Relaxed structures from a DFT study of ZnEt2 adsorbed on bare GaN(10-10)

They can include metastable forms and reference structures, such as a clean host or a free molecule. Learned potentials proposed many of the starting structures, and made any amorphous part.

A slab (C4Ga88H10N88Zn), relaxed in r2SCAN+rVV10 with the first 88 atoms held:
191
Lattice="14.069 0 0 -4.8031 12.853 0 0 0 33" pbc="T T F"
N 3.445 1.013 5
N 9.403 2.182 5
N 1.293 3.35 5
N 7.251 4.519 5
N -0.86 5.687 5
N 5.099 6.856 5
N 11.057 8.024 5
N 2.946 9.193 5
N 8.905 10.361 5
N 0.794 11.529 5
N 6.753 12.698 5
Ga 12.874 1.059 5.248
Ga 4.763 2.227 5.248
Ga 10.721 3.396 5.248
Ga 2.611 4.564 5.248
Ga 8.569 5.732 5.248
Ga 0.458 6.901 5.248
Ga 6.417 8.069 5.248
Ga -1.694 9.238 5.248
Ga 4.264 10.406 5.248
Ga -3.846 11.575 5.248
Ga 2.112 12.743 5.248
Ga 10.024 0.594 5.796
Ga 1.913 1.762 5.796
Ga 7.872 2.93 5.796
Ga -0.239 4.099 5.796
Ga 5.719 5.267 5.796
Ga -2.392 6.436 5.796
Ga 3.567 7.604 5.796
Ga 9.525 8.773 5.796
Ga 1.415 9.941 5.796
Ga 7.373 11.11 5.796
Ga -0.738 12.278 5.796
N 0.483 0.445 5.881
N 6.441 1.613 5.881
N 12.4 2.782 5.881
N 4.289 3.95 5.881
N 10.247 5.119 5.881
N 2.137 6.287 5.881
N 8.095 7.455 5.881
N -0.016 8.624 5.881
N 5.943 9.793 5.881
N -2.168 10.961 5.881
N 3.791 12.129 5.881
N 10.475 1.009 7.729
N 2.364 2.178 7.729
N 8.323 3.346 7.729
N 0.212 4.514 7.729
N 6.17 5.683 7.729
N -1.94 6.851 7.729
N 4.018 8.02 7.729
N 9.976 9.188 7.729
N 1.866 10.357 7.729
N 7.824 11.525 7.729
N -0.287 12.694 7.729
Ga 5.942 1.153 7.779
Ga 11.9 2.322 7.779
Ga 3.789 3.49 7.779
Ga 9.748 4.659 7.779
Ga 1.637 5.827 7.779
Ga 7.595 6.995 7.779
Ga -0.515 8.164 7.779
Ga 5.443 9.332 7.779
Ga -2.667 10.501 7.779
Ga 3.291 11.669 7.779
Ga 9.249 12.838 7.779
N 7.502 0.431 8.649
Ga 2.98 0.585 8.622
N 13.46 1.599 8.649
Ga 8.939 1.754 8.622
N 5.35 2.768 8.649
Ga 0.828 2.922 8.622
N 11.308 3.936 8.649
Ga 6.787 4.091 8.622
N 3.197 5.104 8.649
Ga -1.324 5.259 8.622
N 9.156 6.273 8.649
Ga 4.634 6.428 8.622
N 1.045 7.441 8.649
Ga 10.592 7.596 8.622
N 7.003 8.61 8.649
Ga 2.482 8.765 8.622
N -1.107 9.778 8.649
Ga 8.44 9.933 8.622
N 4.851 10.947 8.649
Ga 0.33 11.101 8.622
N -3.26 12.115 8.649
Ga 6.288 12.27 8.622
Ga 7.028 0.004 10.49
N 3.45 1.017 10.482
Ga 12.989 1.167 10.508
N 9.405 2.188 10.471
Ga 4.889 2.341 10.509
N 1.296 3.352 10.481
Ga 10.839 3.507 10.508
N 7.253 4.507 10.484
Ga 2.735 4.674 10.512
N -0.858 5.688 10.481
Ga 8.682 5.837 10.509
N 5.1 6.856 10.486
Ga 0.579 7.007 10.508
N 11.056 8.026 10.481
Ga 6.535 8.181 10.513
N 2.952 9.195 10.482
Ga -1.577 9.346 10.507
N 8.903 10.362 10.483
Ga 4.392 10.514 10.497
N 0.795 11.529 10.48
Ga -3.729 11.685 10.509
N 6.745 12.703 10.483
Ga -0.268 4.07 11.349
Ga 11.646 6.408 11.348
Ga 1.384 9.907 11.342
Ga -0.768 12.252 11.344
N 0.461 0.424 11.403
Ga 9.999 0.606 11.382
N 6.429 1.585 11.404
Ga 1.886 1.738 11.35
N 12.377 2.759 11.399
Ga 7.871 2.898 11.392
N 4.271 3.927 11.408
N 10.221 5.099 11.399
Ga 5.701 5.238 11.356
N 2.118 6.267 11.403
N 8.069 7.434 11.406
Ga 3.542 7.58 11.358
N -0.039 8.601 11.399
Ga 9.494 8.745 11.35
N 5.916 9.777 11.413
N -2.191 10.939 11.402
Ga 7.342 11.092 11.35
N 3.774 12.124 11.365
N 10.463 1.03 13.247
N 8.339 3.329 13.246
N 0.235 4.534 13.245
N -1.921 6.872 13.244
N 1.896 10.383 13.235
Ga 3.345 11.694 13.21
N -0.26 12.718 13.245
Ga 0.005 0.008 13.336
Ga 5.972 1.196 13.293
N 2.385 2.198 13.25
Ga 11.908 2.33 13.331
Ga 3.824 3.51 13.343
Ga 9.751 4.663 13.326
N 6.19 5.696 13.259
Ga 1.664 5.851 13.336
Ga 7.615 7.017 13.34
N 4.036 8.043 13.261
Ga -0.487 8.18 13.329
N 9.995 9.204 13.25
Ga 5.463 9.364 13.349
Ga -2.646 10.521 13.333
N 7.839 11.542 13.253
Ga 2.858 0.474 13.874
Ga 0.7 2.81 13.877
Ga 6.691 3.972 13.894
Ga -1.449 5.144 13.865
Ga 4.514 6.314 13.885
Ga 10.466 7.474 13.875
Ga 2.361 8.662 13.904
Ga 8.316 9.819 13.88
Ga 0.205 10.985 13.854
Ga 6.162 12.181 13.869
N 7.515 0.419 14.127
N 13.452 1.596 14.131
N 5.357 2.755 14.144
N 11.304 3.937 14.11
N 3.196 5.099 14.135
N 9.148 6.264 14.131
N 1.043 7.439 14.132
N 6.995 8.61 14.142
N -1.106 9.774 14.125
N 4.825 10.968 14.141
N -3.261 12.111 14.13
Ga 8.952 1.766 14.284
Zn 2.514 12.458 15.787
H 8.578 4.273 16.1
C 9.266 2.208 16.187
H 3.235 9.609 16.222
H 10.313 2.49 16.316
H 1.452 9.521 16.324
H 7.292 3.108 16.495
C 8.353 3.348 16.645
H 9.102 1.319 16.814
C 2.362 9.811 16.86
C 2.326 11.283 17.291
H 8.471 3.581 17.707
H 2.438 9.132 17.715
H 1.412 11.496 17.85
H 3.163 11.499 17.962
